Relaxed crystal structures

Gd2OSe2 (Pnma), relaxed in r2SCAN:
{"group": "Pnma", "cell": {"a": 16.207, "b": 3.962, "c": 7.074}, "sites": [["Gd", "4c", 0.0386, 0.25, 0.198], ["Gd", "4c", 0.1609, 0.25, 0.7592], ["O", "4c", 0.0305, 0.25, 0.8726], ["Se", "4c", 0.1804, 0.75, 0.0512], ["Se", "4c", 0.0988, 0.75, 0.5116]]}

Gd4O5Se (P-3m1), relaxed in r2SCAN:
{"group": "P-3m1", "cell": {"a": 3.813, "c": 12.722}, "sites": [["Se", "1a", 0, 0, 0], ["Gd", "2d", "1/3", "2/3", 0.1586], ["O", "2d", "2/3", "1/3", 0.206], ["O", "2d", "1/3", "2/3", 0.3418], ["Gd", "2d", "2/3", "1/3", 0.3882], ["O", "1b", 0, 0, 0.5]]}

Gd15YO20Se4 (P3m1), relaxed in r2SCAN:
{"group": "P3m1", "cell": {"a": 7.618, "c": 12.715}, "sites": [["Y", "1c", "2/3", "1/3", 0.1595], ["Gd", "3d", 0.1667, 0.8333, 0.1577], ["Gd", "1b", "1/3", "2/3", 0.3874], ["Gd", "3d", 0.833, 0.167, 0.3871], ["Gd", "1c", "2/3", "1/3", 0.6112], ["Gd", "3d", 0.1666, 0.8334, 0.6112], ["Gd", "1b", "1/3", "2/3", 0.8414], ["Gd", "3d", 0.8333, 0.1667, 0.8411], ["Se", "1a", 0, 0, -0.0004], ["Se", "3d", 0.5008, 0.4992, 0.0001], ["O", "1b", "1/3", "2/3", 0.2052], ["O", "3d", 0.8317, 0.1683, 0.2048], ["O", "1c", "2/3", "1/3", 0.3402], ["O", "3d", 0.1664, 0.8336, 0.3407], ["O", "1a", 0, 0, 0.4996], ["O", "3d", 0.5001, 0.4999, 0.499], ["O", "1b", "1/3", "2/3", 0.6577], ["O", "3d", 0.8333, 0.1667, 0.6577], ["O", "1c", "2/3", "1/3", 0.7935], ["O", "3d", 0.1668, 0.8332, 0.7937]]}

Gd2O2Se (P-3m1), relaxed in HSE06:
{"group": "P-3m1", "cell": {"a": 3.89, "c": 6.884}, "sites": [["Gd", "2d", "1/3", "2/3", 0.2903], ["O", "2d", "1/3", "2/3", 0.625], ["Se", "1a", 0, 0, 0]]}

Gd15YO20Se4 (Pm), relaxed in r2SCAN:
{"group": "Pm", "cell": {"a": 13.197, "b": 3.809, "c": 12.71, "beta": 89.99}, "sites": [["Se", "1a", 0, 0, 0], ["Se", "1b", 0.2497, 0.5, -0.0002], ["Se", "1a", 0.5003, 0, -0.0008], ["Se", "1b", 0.7497, 0.5, -0.0004], ["Gd", "1a", 0.1671, 0, 0.1588], ["Gd", "1b", 0.4161, 0.5, 0.1578], ["Gd", "1a", 0.6662, 0, 0.1586], ["Gd", "1b", 0.9167, 0.5, 0.1584], ["O", "1b", 0.0837, 0.5, 0.2063], ["O", "1a", 0.3335, 0, 0.2057], ["O", "1b", 0.5827, 0.5, 0.206], ["O", "1a", 0.8328, 0, 0.2059], ["O", "1a", 0.1689, 0, 0.3426], ["O", "1b", 0.4144, 0.5, 0.3407], ["O", "1a", 0.6657, 0, 0.3424], ["O", "1b", 0.9171, 0.5, 0.3414], ["Gd", "1b", 0.0842, 0.5, 0.3881], ["Y", "1a", 0.3342, 0, 0.3858], ["Gd", "1b", 0.5811, 0.5, 0.3877], ["Gd", "1a", 0.8332, 0, 0.3879], ["O", "1a", 0.0003, 0, 0.4993], ["O", "1b", 0.2524, 0.5, 0.4995], ["O", "1a", 0.4951, 0, 0.4967], ["O", "1b", 0.7509, 0.5, 0.4998], ["Gd", "1a", 0.1672, 0, 0.611], ["Gd", "1b", 0.4149, 0.5, 0.6101], ["Gd", "1a", 0.6674, 0, 0.6107], ["Gd", "1b", 0.917, 0.5, 0.611], ["O", "1b", 0.0838, 0.5, 0.6573], ["O", "1a", 0.3328, 0, 0.6589], ["O", "1b", 0.5829, 0.5, 0.6555], ["O", "1a", 0.8334, 0, 0.6578], ["O", "1a", 0.1664, 0, 0.7937], ["O", "1b", 0.4167, 0.5, 0.7934], ["O", "1a", 0.6666, 0, 0.7925], ["O", "1b", 0.9167, 0.5, 0.7935], ["Gd", "1b", 0.0834, 0.5, 0.8409], ["Gd", "1a", 0.3334, 0, 0.8411], ["Gd", "1b", 0.5829, 0.5, 0.8398], ["Gd", "1a", 0.8333, 0, 0.841]]}
